Relaxed surfaces of Al5PSb4 (R3m)

Miller indices refer to the conventional cell with roughly a = 4.3 Å, c = 52.0 Å. A slab's termination, or an adsorbate's site, needn't be the most stable one. Unless it was free, the lattice is the bulk crystal's, which may come from another functional.

A (11-20) slab (25 Al, 5 P and 20 Sb atoms), relaxed in r2SCAN+rVV10:
50
Lattice="7.3725 0 0 2.4575 17.4168 0 0 0 22.7931" pbc="T T F"
Sb 2.559 9.304 6.741
Sb 7.446 12.915 6.744
Sb 5.009 5.612 6.804
Sb 4.985 16.584 6.792
P 7.311 2.397 7.45
Al 7.658 10.386 7.519
Al 5.193 14.041 7.534
Al 2.778 6.788 7.558
Al 0.251 0.123 7.694
Al 5.169 3.243 7.967
Al 6.031 6.504 9.119
Al 3.555 10.121 9.096
Al 8.422 13.636 9.138
Sb 6.038 9.18 9.204
Sb 3.569 12.798 9.195
Al 5.985 17.316 9.179
Sb 1.164 5.652 9.275
Sb 8.432 16.297 9.271
P 3.556 2.279 9.437
Al 1.145 2.982 9.404
P 7.284 2.291 11.397
Al 4.843 2.945 11.397
Sb 4.889 5.645 11.397
Al 2.413 6.635 11.397
Sb 2.425 9.301 11.397
Al 7.257 10.086 11.397
Sb 7.269 12.759 11.397
Al 4.779 13.693 11.397
Sb 4.81 16.371 11.397
Al 9.701 17.309 11.397
P 3.556 2.279 13.356
Al 1.145 2.982 13.389
Sb 1.164 5.652 13.518
Sb 8.432 16.297 13.522
Sb 6.038 9.18 13.589
Sb 3.569 12.798 13.598
Al 5.985 17.316 13.614
Al 6.031 6.504 13.674
Al 3.555 10.121 13.697
Al 8.422 13.636 13.655
Al 5.169 3.243 14.826
Al 0.251 0.123 15.099
Al 2.778 6.788 15.235
P 7.311 2.397 15.343
Al 7.658 10.386 15.274
Al 5.193 14.041 15.259
Sb 5.009 5.612 15.989
Sb 7.446 12.915 16.049
Sb 4.985 16.584 16.001
Sb 2.559 9.304 16.052

A (0 1 -1 20) slab (25 Al, 5 P and 20 Sb atoms), relaxed in r2SCAN+rVV10 with the first 10 atoms held:
50
Lattice="4.2565 0 0 0 30.1211 0 0 0 23.1884" pbc="T T F"
Al 0 5.794 11.403
Sb 2.128 10.339 11.442
Al 0 11.885 11.497
Sb 2.128 16.429 11.535
P 2.128 4.421 11.592
Al 0 17.975 11.591
Sb 2.128 22.52 11.628
Al 0 24.066 11.685
Sb 2.128 28.609 11.721
Al 0 0.04 11.785
Sb 2.128 16.283 6.895
Sb 2.128 22.408 6.96
Sb 2.128 28.435 7
Sb 2.128 4.355 7.149
P 2.128 9.967 7.47
Al 0 17.562 7.723
Al 0 23.687 7.801
Al 0 29.72 7.829
Al 0 5.639 7.939
Al 0 11.031 7.945
Al 2.128 14.953 9.229
Sb 0 13.349 9.251
Al 2.128 21.129 9.314
Al 2.128 8.611 9.4
Sb 0 19.553 9.435
Al 2.128 27.24 9.405
P 0 7.337 9.544
Sb 0 25.655 9.539
Sb 0 1.548 9.58
Al 2.128 3.136 9.564
P 0 1.652 13.547
Al 2.128 2.935 13.538
Sb 0 7.343 13.589
Al 2.128 8.93 13.738
Sb 0 13.38 13.688
Al 2.128 14.962 13.795
Sb 0 19.478 13.786
Al 2.128 21.058 13.894
Sb 0 25.66 13.918
Al 2.128 27.267 14.02
Al 0 29.95 15.035
Al 0 5.339 15.28
Al 0 11.363 15.382
Al 0 17.444 15.443
Al 0 23.588 15.526
P 2.128 28.976 15.656
Sb 2.128 4.004 16.008
Sb 2.128 10.067 16.18
Sb 2.128 16.129 16.215
Sb 2.128 22.262 16.286

A (11-23) slab (25 Al, 5 P and 20 Sb atoms), relaxed in r2SCAN+rVV10 with the first 18 atoms held:
50
Lattice="7.3725 0 0 -1.2288 17.5463 0 0 0 24.5203" pbc="T T F"
Sb 4.915 5.108 10.492
Al 2.458 6.039 10.606
Sb 2.458 8.678 10.929
Al 0 9.611 11.043
Sb 0 12.25 11.365
Al 4.915 13.183 11.479
Sb 4.915 15.819 11.801
Al 2.458 16.763 11.917
P 3.686 1.574 12.205
Al 1.229 2.209 12.282
Sb 1.229 4.85 12.605
Al 6.144 5.781 12.719
Sb 6.144 8.42 13.041
Al 3.686 9.353 13.155
Sb 3.686 11.991 13.478
Al 1.229 12.925 13.592
Sb 1.229 15.561 13.914
Al 6.144 16.505 14.029
Sb 0.092 12.732 6.792
Sb 5.064 16.583 7.258
Al 5.419 13.976 7.674
Sb 1.456 5.44 8.172
P 3.699 2.115 8.306
Al 2.79 17.37 8.282
Sb 6.47 9.111 8.55
Al 1.587 2.919 8.949
Al 6.593 6.502 9.026
Al 1.06 13.297 9.126
Sb 3.662 12.584 9.171
Al 4.137 9.987 9.342
Sb 1.17 15.929 9.714
Al 6.102 16.983 9.685
P -0.038 1.766 10.262
Al 4.924 2.449 10.291
P -0.032 1.353 14.158
Al 4.91 1.984 14.266
Sb 4.963 4.718 14.835
Al 2.353 5.518 14.925
Sb 2.36 8.201 15.164
Al 5.312 13.04 15.297
Al -0.083 9.31 15.414
Al 2.896 16.539 15.627
Al 1.627 2.068 15.705
Al 4.802 7.566 15.71
Sb 0.214 11.905 15.904
P 3.763 1.211 16.166
Sb 5.169 15.477 16.334
Al 6.798 5.575 16.594
Sb 1.571 4.25 17.184
Sb 6.432 7.974 17.646

A (11-23) slab (25 Al, 5 P and 20 Sb atoms), relaxed in r2SCAN+rVV10 with the first 18 atoms held:
50
Lattice="7.3725 0 0 -1.2288 17.5463 0 0 0 24.5203" pbc="T T F"
Sb 4.915 5.108 10.492
Al 2.458 6.039 10.606
Sb 2.458 8.678 10.929
Al 0 9.611 11.043
Sb 0 12.25 11.365
Al 4.915 13.183 11.479
Sb 4.915 15.819 11.801
Al 2.458 16.763 11.917
P 3.686 1.574 12.205
Al 1.229 2.209 12.282
Sb 1.229 4.85 12.605
Al 6.144 5.781 12.719
Sb 6.144 8.42 13.041
Al 3.686 9.353 13.155
Sb 3.686 11.991 13.478
Al 1.229 12.925 13.592
Sb 1.229 15.561 13.914
Al 6.144 16.505 14.029
Sb 0.046 12.66 6.836
Sb 5.072 16.589 7.256
Al 5.401 13.983 7.683
Sb 1.463 5.439 8.171
P 3.703 2.119 8.299
Al 2.798 17.378 8.285
Sb 6.465 9.108 8.547
Al 1.595 2.921 8.958
Al 6.602 6.497 9.033
Al 1.061 13.308 9.14
Sb 3.655 12.583 9.172
Al 4.138 9.984 9.345
Sb 1.169 15.94 9.711
Al 6.099 16.989 9.69
P -0.039 1.771 10.261
Al 4.923 2.447 10.29
P -0.031 1.354 14.154
Al 4.908 1.972 14.27
Sb 4.96 4.713 14.834
Al 2.34 5.506 14.928
Sb 2.349 8.194 15.15
Al 5.319 13.042 15.291
Al -0.097 9.303 15.414
Al 2.904 16.539 15.623
Al 1.645 2.074 15.684
Al 4.773 7.54 15.739
Sb 0.215 11.897 15.901
P 3.769 1.206 16.175
Sb 5.173 15.473 16.334
Al 6.82 5.567 16.572
Sb 1.578 4.238 17.188
Sb 6.432 7.954 17.643

A (11-26) slab (25 Al, 5 P and 20 Sb atoms), relaxed in r2SCAN+rVV10 with the first 21 atoms held:
50
Lattice="7.3725 0 0 2.4575 17.9293 0 0 0 26.0529" pbc="T T F"
Sb 3.686 10.977 10.916
Al 8.601 11.891 11.139
Sb 4.915 3.483 11.275
Al 2.458 4.395 11.498
Sb 8.601 14.471 11.769
Al 6.144 15.394 11.995
Sb 2.458 6.977 12.129
Al 7.373 7.89 12.352
P 6.144 17.701 12.559
Al 1.229 0.393 12.711
Sb 7.373 10.472 12.983
Al 4.915 11.385 13.206
Sb 1.229 2.978 13.342
Al 6.144 3.889 13.565
Sb 4.915 13.966 13.837
Al 2.458 14.889 14.062
Sb 6.144 6.472 14.196
Al 3.686 7.384 14.419
P 2.458 17.196 14.626
Al 7.373 17.817 14.778
Sb 3.686 9.967 15.05
Sb 4.199 4.116 7.36
Sb 2.627 8.569 7.67
Al 2.587 6.023 8.052
Sb 7.547 11.785 8.647
Al 7.689 9.175 8.763
Sb 1.383 3.909 9.069
Al 6.058 4.787 9.202
Sb 5.158 15.244 9.465
Al 5.274 12.622 9.615
Sb 6.142 7.42 9.985
Al 3.657 8.403 10.159
Al 2.864 15.966 10.443
P 0.091 0.317 10.65
Al 5.351 0.903 11.398
Al 2.924 3.725 15.242
Al 8.514 10.755 15.401
Sb 5.168 2.455 15.651
Sb 8.63 13.417 15.938
Al 7.813 7.191 16.101
Al 5.448 14.501 16.311
Sb 2.738 6.024 16.551
Al 3.606 16.513 16.604
P 6.084 16.838 16.561
Al 5.372 10.714 16.97
Al 7.891 15.629 17.344
Sb 7.589 9.419 17.518
Al 3.124 14.131 17.708
Sb 5.322 12.899 18.48
P 2.347 16.206 18.585
